Crystal record: AgInVF6 (F-43m)

This crystal was modelled from AgTlVF6 (F-43m; itself a randomly generated crystal) by replacing Tl by In.

Method
r2SCAN: meta-GGA DFT (VASP), gave the structure
PBEsol: plane-wave DFT (Quantum ESPRESSO), relaxed for itself
LDA+U: plane-wave DFT (VASP; U = 3.1 eV on V d), relaxed for itself

Computing times, on virtual CPUs of a shared Intel Xeon server
Method | k-points | One run
r2SCAN (VASP) | 6×6×6 | not given
r2SCAN (GPAW) | 6×6×6 | 3.7 min on 8 CPUs
PBEsol (Quantum ESPRESSO) | 6×6×6 | not given
LDA+U (VASP) | 6×6×6 | not given
SCAN (VASP) | 6×6×6 | not given
HSE06 (VASP) | 4×4×4 | not given
One run is the wall time to compute the 9-atom cell from scratch, at fixed geometry with those k-points, plus any analysis of its bands, orbitals and charges, which differs between methods.

A machine-learned potential finds that this structure, once disturbed, distorts and gains at least 17 meV per atom. r2SCAN tends to overstate a metal's moments. r2SCAN often misses the gap of magnetic compounds like this one. The density of states is a broadened average over interpolated bands, and can be 20% or more from the value at the Fermi level itself. The spins were started parallel, and another order may lie lower.

Structure
data_AgInVF6
_symmetry_space_group_name_H-M 'F-43m'
_symmetry_Int_Tables_number 216
_cell_length_a 8.504
_cell_length_b 8.504
_cell_length_c 8.504
_cell_angle_alpha 90
_cell_angle_beta 90
_cell_angle_gamma 90
loop_
_atom_site_label
_atom_site_fract_x
_atom_site_fract_y
_atom_site_fract_z
F1 0.0317 0.25 0.25
V1 0.25 0.25 0.25
Ag1 0.25 0.25 0.75
In1 0 0 0.5

Properties
Property | r2SCAN | PBEsol | LDA+U
Formation energy (eV/atom) | −2.394 | −2.189 | n/a
Spin moment per atom (μB) | 0.11 | 0.11 | 0.11
Volume per atom (Å³) | 17.08 | 16.83 | 16.02
Density of states at E_F (states/eV per atom) | 0.90 | 0.91 | 0.89

It has no band gap in r2SCAN, and the states at the Fermi level are mainly V d.

Stability
At 0 K, the machine-learned potential PET-OMat-S finds it unstable, with imaginary vibration at the zone centre (down to 27i cm⁻¹).